Relaxed structures from a DFT study of these cases:
- an O vacancy with added N near the interface of amorphous Al2O3 on amorphous InGaZn4O7
- an O vacancy near the interface of amorphous Al2O3 on amorphous InGaZn4O7

They can include metastable forms and reference structures, such as a clean host or a free molecule. Learned potentials proposed many of the starting structures, and made any amorphous part.

A periodic cell (Al52Ga11In11NO154Zn44, charge +1), relaxed in HSE06:
273
Lattice="11 0 0 0 11 0 0 0 25.5228" pbc="T T T"
O 2.175 0.4 0.012
Al 3.613 1.457 0.093
N 5.53 3.918 0.211
O 8.559 7.763 0.193
Zn 0.579 1.405 0.28
Zn 2.271 7.049 0.355
Ga 6.639 0.592 0.543
Al 10.877 4.594 0.451
Zn 10.54 7.927 0.499
Zn 5.066 8.676 0.468
O 7.023 9.814 0.646
O 3.166 8.909 0.765
In 7.802 5.809 0.883
Zn 8.647 2.362 1.423
O 3.029 5.692 1.402
O 6.064 7.287 1.455
O 3.907 1.974 1.73
O 10.466 1.633 1.875
O 6.902 1.453 2.127
O 0.868 7.655 2.095
O 7.908 4.025 2.209
O 0.027 4.526 2.207
In 7.754 8.513 2.166
In 5.767 3.342 2.284
Zn 4.504 6.565 2.374
Zn 1.482 5.787 2.631
O 8.74 6.659 2.65
Zn 2.36 8.96 2.64
Zn 10.748 10.956 2.84
O 9.556 9.419 2.959
O 1.702 10.749 3.045
Ga 3.072 1.022 3.08
Zn 0.4 2.837 3.236
O 4.909 5.001 3.408
Zn 10.516 7.752 3.573
O 3.815 7.988 3.606
O 6.976 9.642 3.683
O 4.452 0.081 3.831
In 9.012 4.867 3.78
Zn 6.356 0.728 3.86
O 2.221 2.483 3.902
O 5.571 2.624 4.375
Zn 5.271 9.043 4.447
O 2.038 5.516 4.496
Ga 8.668 10.059 4.617
In 3.518 3.906 4.664
O 10.305 0.2 4.814
O 10.277 3.425 4.776
Zn 5.771 5.829 4.923
O 0.971 8.414 4.863
O 10.043 6.332 5.077
Zn 2.671 7.367 5.091
Zn 1.022 10.349 5.288
O 7.699 0.477 5.372
O 7.614 5.111 5.36
O 6.392 7.472 5.612
Zn 4.305 0.584 5.704
In 0.478 4.878 5.782
O 8.992 8.66 5.771
Zn 9.462 1.604 5.939
Ga 8.153 6.936 5.96
O 4.693 4.681 6.143
O 2.465 0.295 6.204
In 6.483 3.292 6.207
O 5.04 9.812 6.222
In 10.799 7.958 6.613
O 1.883 3.631 6.718
O 3.312 7.75 6.862
Zn 6.639 10.843 6.898
O 5.419 1.515 7.032
Zn 1.553 1.724 6.999
O 8.229 2.512 7.143
Zn 5.398 8.198 7.265
O 0.818 9.528 7.426
Zn 2.898 9.64 7.387
O 0.627 6.2 7.464
O 10.755 1.512 7.601
O 8.805 6.967 7.756
Zn 4.734 5.149 8.018
O 6.298 4.067 8.238
Zn 2.395 6.822 8.248
O 6.783 9.638 8.404
Zn 9.75 2.898 8.536
O 5.657 6.786 8.55
Zn 4.273 1.215 8.571
Ga 2.024 3.861 8.565
Zn 0.107 10.857 8.619
Zn 7.037 2.377 8.788
Zn 7.359 5.652 8.851
O 3.892 10.332 8.931
O 2.624 2.16 8.956
Zn 10.302 5.749 8.975
O 3.17 5.141 9.166
In 8.353 8.55 9.157
O 8.843 4.496 9.341
O 0.445 4.028 9.442
O 9.572 10.14 9.666
O 5.733 1.405 9.924
O 2.413 7.744 9.879
O 8.613 2.054 10.057
Zn 5.725 10.25 10.054
O 1.215 10.967 10.244
O 10.506 7.136 10.302
O 7.587 7.108 10.425
Zn 5.582 7.295 10.404
In 2.889 9.621 10.671
Ga 8.624 0.381 10.78
In 2.181 1.685 10.986
Ga 8.472 3.676 11.088
Ga 1.146 7.264 11.08
Zn 3.523 5.107 11.212
O 4.802 8.859 11.239
O 6.656 3.881 11.342
O 7.248 10.349 11.282
Ga 5.472 2.453 11.386
Zn 0.465 4.382 11.397
Zn 10.839 9.977 11.377
O 3.788 3.19 11.632
Zn 9.037 6.942 11.723
O 3.5 0.311 11.822
O 9.655 4.905 11.834
O 4.993 6.135 11.934
O 1.76 5.763 12.051
O 1.241 8.822 12.051
O 9.815 0.408 12.16
O 0.774 2.629 12.172
O 9.439 8.627 12.675
Zn 6.509 5.274 12.754
O 8.472 2.605 12.876
Zn 4.747 7.833 12.94
Zn 7.807 9.601 12.956
O 5.675 1.566 13.105
Ga 10.204 1.956 13.122
Al 4.15 0.524 13.41
O 8.043 6.193 13.577
Zn 0.067 8.569 13.674
Zn 9.713 5.24 13.768
Zn 4.274 3.276 13.889
O 3.043 7.521 13.869
Al 2.031 6.064 13.996
O 6.392 8.301 14.031
Ga 7.121 2.377 14.088
Zn 1.585 2.613 14.145
O 2.707 4.412 14.218
O 0.25 6.638 14.188
O 3.238 1.648 14.304
O 6.161 4.014 14.294
O 4.266 9.969 14.324
O 0.186 1.184 14.427
O 10.539 3.655 14.353
O 7.266 10.638 14.564
Al 7.623 7.301 14.896
Al 2.893 8.902 14.929
O 1.27 9.586 14.863
Al 5.859 9.718 15.139
Al 0.379 10.946 15.569
O 7.795 1.856 15.757
O 9.092 7.737 15.828
Al 8.183 0.159 15.947
O 4.358 5.682 15.934
Al 5.852 4.698 15.996
O 1.84 6.026 15.975
Al 0.172 6.683 16
O 9.737 10.348 16.006
Al 10.756 3.695 16.065
Al 2.975 4.411 16.086
O 1.501 3.228 16.231
O 4.572 3.227 16.157
O 6.911 6.283 16.155
O 10.087 5.35 16.462
O 5.32 0.133 16.574
O 3.204 8.389 16.58
O 6.496 8.872 16.558
O 0.948 0.511 17.048
O 7.324 4.09 16.973
Al 9.704 8.88 17.008
Al 4.813 1.764 17.092
O 0.314 8.129 17.068
O 9.852 2.791 17.205
Al 8.457 5.412 17.255
Al 3.478 6.489 17.315
Al 1.635 1.979 17.5
Al 7.957 2.487 17.517
Al 6.404 7.452 17.663
O 7.768 10.992 17.7
Al 1.899 8.608 17.779
Al 6.152 10.21 17.847
O 3.056 4.737 17.863
O 3.292 1.479 17.985
O 6.131 2.253 18.232
O 5.048 6.508 18.302
O 7.858 6.679 18.402
O 2.436 7.188 18.613
O 9.353 9.253 18.722
O 2.084 9.961 18.843
O 1.094 2.941 18.875
O 9.139 4.556 18.927
O 5.899 8.815 18.86
Al 10.177 3.048 19.045
O 8.776 1.864 19.084
Al 8.895 0.076 19.264
Al 3.177 0.279 19.281
Al 2.484 4.176 19.382
O 4.869 10.865 19.644
Al 5.718 3.149 19.679
Al 8.083 5.606 19.807
O 3.945 3.228 20.049
O 6.449 4.801 20.027
Al 5.152 6.082 20.006
O 1.164 5.251 20.078
Al 9.81 8.253 20.124
O 10.561 0.148 20.235
O 0.555 8.251 20.162
Al 1.991 6.953 20.309
Al 4.859 8.952 20.302
Al 1.045 10.007 20.421
O 7.643 10.786 20.544
O 3.573 5.729 20.633
O 9.057 6.733 20.731
O 2.219 0.422 20.751
O 10.56 2.982 20.893
O 3.167 8.535 20.915
O 5.748 7.424 20.957
Al 6.043 0.389 21.066
O 5.885 2.154 21.107
Al 0.657 4.259 21.405
Al 10.75 1.359 21.611
O 9.327 9.02 21.64
Al 4.22 2.785 21.825
O 5.369 9.77 21.84
O 2.331 3.738 22.038
O 1.834 6.711 22.124
Al 8.371 10.426 22.173
O 0.848 10.017 22.344
Al 8.804 7.216 22.435
Al 2.3 0.36 22.524
O 9.278 0.989 22.492
Al 3.391 5.509 22.483
O 3.992 1.146 22.569
O 4.935 4.302 22.644
Al 5.704 8.059 22.671
Al 2.848 8.218 22.687
O 6.786 0.397 22.913
O 1.056 1.648 22.894
O 10.86 4.794 22.916
O 8.025 5.585 22.866
O 4.246 7.1 23.074
O 7.39 7.959 23.133
O 7.867 3.256 23.256
O 10.35 7.457 23.324
Al 6.571 4.506 23.365
Al 10.555 9.278 23.426
O 3.168 9.975 23.479
Al 4.984 10.715 23.48
Al 7.998 1.561 23.564
Al 9.199 4.461 23.555
Al 0.846 6.404 23.649
Al 1.741 3.295 23.759
O 8.875 9.909 23.87
O 2.386 5.17 24.026
O 1.895 7.948 24.196
O 5.663 9.131 24.21
O 3.146 2.757 24.616
Al 7.613 8.935 24.659
Al 2.075 9.658 25.026
O 5.045 0.562 25.104
O 0.553 3.217 25.118
O 6.4 4.973 25.082
O 0.253 9.581 25.098
O 8.083 1.441 25.283
O 9.245 4.603 25.309
O 0.402 6.171 25.411
Zn 3.702 4.479 25.475

A periodic cell (Al52Ga11In11NO154Zn44, net moment 1 μB), relaxed in HSE06:
273
Lattice="11 0 0 0 11 0 0 0 25.5228" pbc="T T T"
Al 3.603 1.33 0.04
Zn 3.566 4.426 0.015
Zn 0.551 1.342 0.191
N 5.469 3.874 0.167
O 8.567 7.77 0.172
Al 10.703 4.583 0.324
Zn 2.228 6.992 0.372
Zn 10.524 7.91 0.426
Zn 5.09 8.63 0.366
Ga 6.64 0.506 0.5
O 6.997 9.733 0.564
In 7.627 5.841 0.667
O 3.2 8.85 0.764
Zn 8.614 2.305 1.415
O 2.973 5.632 1.434
O 6.02 7.194 1.415
O 3.947 1.824 1.694
O 10.434 1.563 1.827
O 6.879 1.366 2.105
O 7.795 4.003 2.062
O 10.877 4.483 2.106
O 0.856 7.617 2.086
In 7.741 8.465 2.11
In 5.718 3.214 2.276
Zn 4.458 6.524 2.375
Zn 1.355 5.713 2.578
O 8.683 6.61 2.557
Zn 2.361 8.91 2.608
Zn 10.715 10.91 2.808
O 9.527 9.377 2.946
O 1.675 10.688 3.049
Ga 3.051 0.96 3.061
Zn 0.338 2.807 3.155
O 4.859 4.896 3.336
Zn 10.476 7.705 3.533
In 8.94 4.837 3.648
O 3.79 7.924 3.615
O 6.947 9.584 3.636
O 2.18 2.456 3.801
O 4.403 0.021 3.859
Zn 6.309 0.653 3.854
O 5.565 2.552 4.354
Zn 5.274 8.956 4.445
O 1.948 5.475 4.452
In 3.426 3.876 4.643
Ga 8.632 10.01 4.593
O 10.213 3.408 4.685
O 10.267 0.162 4.792
Zn 5.743 5.73 4.856
O 0.912 8.38 4.86
O 9.957 6.308 5.032
Zn 2.603 7.325 5.076
Zn 1.005 10.323 5.213
O 7.574 5.029 5.285
O 7.665 0.42 5.362
O 6.34 7.378 5.574
Zn 4.256 0.481 5.739
In 0.381 4.837 5.745
O 8.92 8.627 5.774
Zn 9.413 1.538 5.945
Ga 8.115 6.868 5.915
O 4.635 4.632 6.1
O 2.403 0.232 6.211
In 6.446 3.228 6.185
O 5.074 9.746 6.209
In 10.736 7.938 6.594
O 1.801 3.592 6.681
O 3.239 7.731 6.849
Zn 6.625 10.805 6.916
O 5.373 1.465 7.027
Zn 1.513 1.669 7.039
O 8.187 2.464 7.146
Zn 5.319 8.136 7.242
O 0.556 6.167 7.427
O 0.734 9.475 7.479
Zn 2.769 9.593 7.451
O 10.698 1.474 7.606
O 8.73 6.915 7.734
Zn 4.684 5.117 7.985
O 6.257 4.049 8.197
Zn 2.323 6.793 8.242
Ga 1.969 3.84 8.536
O 5.597 6.76 8.546
O 6.762 9.651 8.456
Zn 4.235 1.188 8.584
Zn 9.702 2.865 8.555
Zn 0.039 10.832 8.651
Zn 6.994 2.371 8.805
Zn 7.309 5.635 8.841
O 2.558 2.127 8.903
O 3.834 10.306 8.928
Zn 10.248 5.727 8.965
O 3.113 5.127 9.125
In 8.327 8.52 9.142
O 0.396 4.015 9.43
O 8.79 4.474 9.351
O 9.506 10.128 9.703
O 5.685 1.408 9.938
O 2.359 7.743 9.863
O 8.559 2.046 10.082
Zn 5.702 10.246 10.098
O 10.457 7.127 10.282
O 1.173 10.967 10.259
O 7.54 7.098 10.419
Zn 5.531 7.282 10.407
In 2.849 9.616 10.695
Ga 8.568 0.376 10.828
In 2.144 1.692 10.984
Ga 8.424 3.681 11.114
Ga 1.096 7.265 11.074
Zn 3.473 5.104 11.238
O 4.763 8.848 11.247
Ga 5.405 2.471 11.4
O 6.606 3.892 11.366
Zn 0.406 4.402 11.394
Zn 10.786 9.973 11.404
O 7.178 10.392 11.376
O 3.704 3.181 11.505
Zn 8.986 6.959 11.735
O 3.479 0.317 11.826
O 9.598 4.933 11.852
O 4.947 6.144 11.951
O 1.71 5.771 12.058
O 1.201 8.816 12.051
O 9.796 0.431 12.174
O 0.731 2.658 12.162
O 9.409 8.655 12.657
Zn 6.469 5.298 12.785
O 8.463 2.636 12.896
Zn 4.732 7.853 12.984
Zn 7.748 9.585 13.031
O 5.628 1.631 13.139
Ga 10.191 1.977 13.129
Al 4.115 0.535 13.425
O 7.998 6.239 13.618
Zn 0.026 8.584 13.699
Zn 9.665 5.286 13.803
O 3.009 7.537 13.886
Al 2.01 6.074 14.033
Ga 7.116 2.419 14.119
Zn 4.311 3.253 14.085
O 6.341 8.328 14.108
Zn 1.568 2.693 14.152
O 2.731 4.434 14.234
O 0.226 6.673 14.236
O 3.187 1.662 14.296
O 6.186 4.064 14.344
O 4.227 9.988 14.344
O 0.194 1.251 14.429
O 10.543 3.74 14.398
O 7.214 10.636 14.617
O 1.242 9.633 14.851
Al 7.565 7.316 14.977
Al 2.857 8.922 14.951
Al 5.791 9.761 15.256
Al 0.368 0.005 15.567
O 7.799 1.884 15.772
O 9.032 7.83 15.849
Al 8.126 0.177 15.988
O 4.347 5.69 16.011
O 1.825 6.008 15.989
O 9.716 10.422 15.966
Al 10.765 3.78 16.113
Al 2.963 4.44 16.144
Al 5.894 4.774 16.059
Al 0.193 6.709 16.058
O 4.591 3.244 16.165
O 6.812 6.372 16.233
O 1.496 3.261 16.262
O 5.331 0.16 16.558
O 10.104 5.423 16.59
O 3.181 8.409 16.594
O 6.351 8.893 16.702
O 7.395 4.156 16.979
Al 9.729 8.962 16.97
O 0.902 0.546 17.069
Al 4.841 1.779 17.111
O 0.328 8.186 17.069
O 9.849 2.882 17.244
Al 3.508 6.493 17.403
Al 1.62 2.003 17.53
Al 7.963 2.537 17.522
Al 8.547 5.365 17.54
O 7.735 10.998 17.729
Al 6.419 7.452 17.793
Al 1.918 8.644 17.829
O 3.285 1.526 17.936
O 3.065 4.731 17.925
Al 6.079 10.236 17.975
O 6.17 2.332 18.204
O 5.019 6.56 18.437
O 7.778 6.593 18.567
O 2.415 7.191 18.624
O 9.483 9.424 18.669
O 2.208 10.027 18.835
O 1.093 2.944 18.922
O 8.791 1.892 19.079
Al 10.196 3.071 19.097
O 9.166 4.572 19.096
O 5.993 8.814 19.081
Al 8.938 0.132 19.232
Al 3.323 0.329 19.24
O 5.081 0.118 19.318
Al 2.508 4.186 19.474
Al 5.737 3.097 19.711
O 3.939 3.108 20.08
O 6.45 4.689 20.05
O 1.141 5.287 20.071
Al 8.18 5.621 20.148
Al 5.192 5.931 20.077
Al 10.002 8.498 20.063
O 0.729 8.404 20.15
O 10.67 0.243 20.256
Al 2.032 6.953 20.331
Al 1.176 10.139 20.416
O 9.328 6.992 20.464
O 3.57 5.579 20.627
Al 5.052 8.637 20.569
O 7.755 10.809 20.552
Al 6.101 0.341 20.848
O 2.442 0.415 20.779
O 10.532 3.018 20.936
O 3.323 8.328 20.973
O 5.891 2.061 21.13
O 5.86 7.15 21.193
Al 0.581 4.342 21.414
O 9.51 9.179 21.642
Al 10.75 1.416 21.659
O 5.307 9.982 21.656
Al 4.236 2.625 21.818
O 2.202 3.744 22.031
O 8.371 5.542 22.023
O 1.845 6.634 22.133
Al 9.026 7.289 22.187
Al 8.406 10.487 22.217
O 0.943 10.074 22.352
O 9.246 1.116 22.521
Al 3.288 5.328 22.492
Al 2.348 0.315 22.57
Al 2.988 8.059 22.74
O 3.956 1.144 22.753
O 4.726 4.079 22.761
O 1.071 1.615 22.918
O 10.799 4.807 22.946
O 6.842 0.323 22.988
O 7.636 7.906 23.027
Al 5.974 7.21 23.089
O 4.218 6.813 23.158
Al 8.982 4.574 23.323
O 10.443 7.485 23.257
O 7.587 3.369 23.358
Al 10.613 9.3 23.358
Al 5.069 10.571 23.375
Al 7.913 1.649 23.544
O 3.258 9.843 23.471
Al 0.829 6.353 23.643
Al 1.656 3.254 23.762
Al 6.066 4.205 23.917
O 8.959 9.94 23.882
O 2.281 5.078 24.07
O 5.754 8.863 24.082
O 6.533 5.857 24.236
O 1.948 7.862 24.208
Al 7.696 8.891 24.549
O 3.018 2.725 24.76
Al 2.116 9.567 24.984
O 5.046 0.42 25.069
O 0.397 3.161 25.081
O 9.092 4.74 25.105
O 0.297 9.525 25.062
O 8.017 1.475 25.267
O 0.349 6.154 25.407
O 2.158 0.312 25.479

A periodic cell (Al52Ga11In11NO154Zn44, charge -1), relaxed in HSE06:
273
Lattice="11 0 0 0 11 0 0 0 25.5228" pbc="T T T"
Al 3.62 1.345 0.016
Zn 3.711 4.445 0.038
Zn 0.571 1.378 0.169
N 5.665 4.094 0.23
O 8.488 7.648 0.169
Al 10.642 4.602 0.34
Zn 2.201 6.965 0.367
Zn 10.457 7.876 0.407
Zn 5.088 8.652 0.371
Ga 6.662 0.485 0.495
In 7.279 5.638 0.53
O 7.007 9.708 0.559
O 3.198 8.859 0.76
Zn 8.623 2.307 1.416
O 2.965 5.62 1.436
O 5.994 7.202 1.423
O 3.95 1.805 1.681
O 10.462 1.585 1.807
O 6.889 1.35 2.096
O 7.867 3.98 2.138
O 10.867 4.499 2.125
O 0.87 7.611 2.078
In 7.743 8.387 2.096
In 5.749 3.227 2.208
Zn 4.436 6.519 2.372
Zn 1.355 5.715 2.59
Zn 2.358 8.892 2.594
O 8.804 6.741 2.839
Zn 10.708 10.928 2.764
O 9.516 9.433 2.889
Ga 3.063 0.955 3.047
O 1.679 10.683 3.041
Zn 0.351 2.812 3.153
O 4.884 4.906 3.33
Zn 10.45 7.727 3.512
O 3.785 7.923 3.623
O 6.945 9.559 3.606
In 8.986 4.843 3.672
Zn 6.3 0.649 3.831
O 2.192 2.442 3.806
O 4.398 0.011 3.866
O 5.543 2.558 4.326
Zn 5.291 8.942 4.428
O 1.965 5.447 4.464
Ga 8.633 9.999 4.548
In 3.483 3.855 4.596
O 10.243 3.375 4.709
O 10.281 0.161 4.775
Zn 5.771 5.723 4.843
O 0.906 8.37 4.845
Zn 2.6 7.302 5.069
Zn 1.031 10.324 5.109
O 9.99 6.25 5.199
O 7.669 0.415 5.326
O 7.583 5.003 5.296
O 6.361 7.362 5.58
Zn 4.243 0.445 5.746
O 8.942 8.622 5.742
In 0.418 4.8 5.784
Zn 9.428 1.544 5.908
Ga 8.148 6.854 5.894
O 4.645 4.624 6.094
O 2.382 0.184 6.219
In 6.452 3.221 6.16
O 5.097 9.727 6.202
In 10.752 7.904 6.585
O 1.814 3.555 6.718
O 3.239 7.713 6.848
Zn 6.644 10.799 6.886
O 5.368 1.456 7.014
Zn 1.512 1.641 7.041
O 8.186 2.433 7.135
Zn 5.301 8.099 7.204
O 0.6 6.145 7.481
Zn 2.739 9.564 7.461
O 10.698 1.45 7.614
O 0.737 9.383 7.576
O 8.725 6.926 7.744
Zn 4.696 5.105 7.974
O 6.276 4.044 8.188
Zn 2.337 6.788 8.265
Zn 9.695 2.847 8.542
O 5.602 6.759 8.542
O 6.79 9.71 8.47
Zn 4.238 1.168 8.572
Ga 1.981 3.823 8.558
Zn 0.037 10.806 8.65
Zn 6.987 2.351 8.782
Zn 7.329 5.638 8.81
O 2.572 2.109 8.928
O 3.832 10.289 8.921
Zn 10.275 5.72 8.973
O 3.139 5.104 9.14
In 8.322 8.525 9.116
O 8.808 4.472 9.341
O 0.412 3.989 9.462
O 9.507 10.116 9.724
O 5.678 1.411 9.935
O 2.416 7.705 9.909
O 8.554 2.043 10.077
Zn 5.714 10.252 10.098
O 10.483 7.102 10.31
O 1.177 10.958 10.266
O 7.548 7.109 10.416
Zn 5.537 7.284 10.4
In 2.858 9.612 10.692
Ga 8.571 0.376 10.829
In 2.142 1.687 10.993
Ga 8.426 3.68 11.098
Ga 1.119 7.255 11.094
Zn 3.483 5.107 11.229
O 4.779 8.855 11.249
Ga 5.409 2.471 11.398
O 6.611 3.892 11.365
Zn 0.41 4.4 11.409
Zn 10.79 9.964 11.402
O 7.169 10.424 11.4
O 3.712 3.183 11.544
Zn 8.994 6.965 11.725
O 3.479 0.313 11.83
O 9.595 4.923 11.857
O 4.953 6.149 11.953
O 1.721 5.76 12.082
O 1.208 8.814 12.059
O 9.805 0.431 12.172
O 0.736 2.654 12.181
O 9.409 8.655 12.668
Zn 6.477 5.299 12.781
O 8.458 2.629 12.896
Zn 4.736 7.857 12.981
Zn 7.752 9.593 13.032
O 5.625 1.633 13.142
Ga 10.185 1.975 13.132
Al 4.114 0.538 13.427
O 8 6.244 13.618
Zn 0.028 8.582 13.701
Zn 9.663 5.288 13.804
O 3.015 7.539 13.896
Al 2.015 6.073 14.044
Ga 7.111 2.419 14.119
Zn 4.299 3.258 14.059
O 6.346 8.342 14.103
Zn 1.561 2.688 14.161
O 2.718 4.428 14.249
O 0.231 6.674 14.248
O 3.182 1.66 14.299
O 6.179 4.066 14.339
O 4.227 9.992 14.349
O 0.178 1.256 14.445
O 10.532 3.742 14.407
O 7.214 10.655 14.616
O 1.241 9.638 14.849
Al 7.564 7.323 14.973
Al 2.856 8.928 14.957
Al 5.796 9.773 15.254
Al 0.362 0.003 15.572
O 7.793 1.895 15.775
O 9.032 7.824 15.855
Al 8.123 0.189 15.993
O 4.332 5.683 16.005
O 1.83 6.018 16.006
O 9.707 10.422 15.964
Al 10.757 3.776 16.122
Al 5.886 4.78 16.051
Al 0.195 6.714 16.069
O 4.582 3.242 16.158
Al 2.964 4.424 16.152
O 6.783 6.385 16.212
O 1.487 3.255 16.27
O 5.326 0.169 16.561
O 10.11 5.424 16.598
O 3.17 8.42 16.602
O 6.377 8.913 16.693
O 7.393 4.167 16.97
Al 9.722 8.966 16.973
O 0.899 0.54 17.074
Al 4.832 1.787 17.114
O 0.325 8.198 17.073
O 9.838 2.883 17.256
Al 3.478 6.491 17.389
Al 1.611 1.999 17.543
Al 7.951 2.544 17.53
Al 8.551 5.364 17.543
O 7.73 0.027 17.735
Al 6.4 7.459 17.775
Al 1.913 8.66 17.849
O 3.28 1.532 17.944
O 3.056 4.723 17.932
Al 6.079 10.256 17.978
O 6.157 2.35 18.205
O 4.998 6.564 18.411
O 7.76 6.595 18.544
O 2.396 7.188 18.62
O 9.48 9.453 18.663
O 2.226 10.045 18.848
O 1.082 2.943 18.929
O 8.775 1.909 19.098
Al 10.188 3.079 19.115
O 9.163 4.586 19.098
O 5.957 8.824 19.053
O 5.091 0.137 19.333
Al 8.935 0.151 19.25
Al 3.333 0.351 19.265
Al 2.496 4.191 19.489
Al 5.722 3.101 19.723
O 6.433 4.698 20.039
Al 5.17 5.935 20.049
O 3.922 3.101 20.092
O 1.119 5.286 20.077
Al 8.173 5.647 20.138
O 0.73 8.424 20.133
Al 10.007 8.541 20.061
O 10.681 0.259 20.258
Al 2.018 6.954 20.33
O 9.298 7.047 20.428
Al 1.188 10.152 20.434
Al 5.018 8.656 20.541
O 3.552 5.58 20.615
O 7.755 10.794 20.562
O 2.45 0.429 20.802
Al 6.11 0.344 20.884
O 10.525 3.019 20.948
O 3.296 8.341 20.958
O 5.88 2.066 21.14
O 5.84 7.17 21.133
Al 0.564 4.349 21.435
O 9.552 9.209 21.649
Al 10.747 1.419 21.682
O 5.289 9.978 21.655
Al 4.222 2.625 21.835
O 2.187 3.76 22.044
O 8.415 5.559 21.978
O 1.825 6.646 22.125
Al 9.027 7.309 22.164
Al 8.392 10.452 22.245
O 0.948 10.083 22.367
O 9.243 1.089 22.53
Al 3.282 5.34 22.499
Al 2.341 0.328 22.604
Al 2.969 8.069 22.734
O 3.951 1.151 22.782
O 4.697 4.075 22.77
O 1.067 1.632 22.941
O 7.622 8.003 22.924
O 6.833 0.322 22.971
O 10.782 4.823 22.959
Al 5.97 7.242 23
O 4.211 6.837 23.116
O 7.578 3.366 23.327
Al 8.937 4.606 23.333
O 10.427 7.49 23.257
Al 10.611 9.305 23.373
Al 5.065 10.55 23.386
Al 7.91 1.655 23.537
O 3.259 9.835 23.47
Al 0.815 6.352 23.645
Al 1.67 3.306 23.801
Al 6.048 4.209 23.921
O 8.955 9.916 23.914
O 6.589 5.874 23.971
O 2.288 5.11 24.079
O 5.752 8.849 24.078
O 1.938 7.861 24.208
Al 7.687 8.841 24.552
O 3.04 2.773 24.788
Al 2.108 9.56 24.989
O 5.056 0.398 25.071
O 0.391 3.2 25.095
O 9.036 4.742 25.113
O 0.287 9.506 25.082
O 8.027 1.469 25.259
O 2.162 0.328 25.421
O 0.319 6.154 25.404
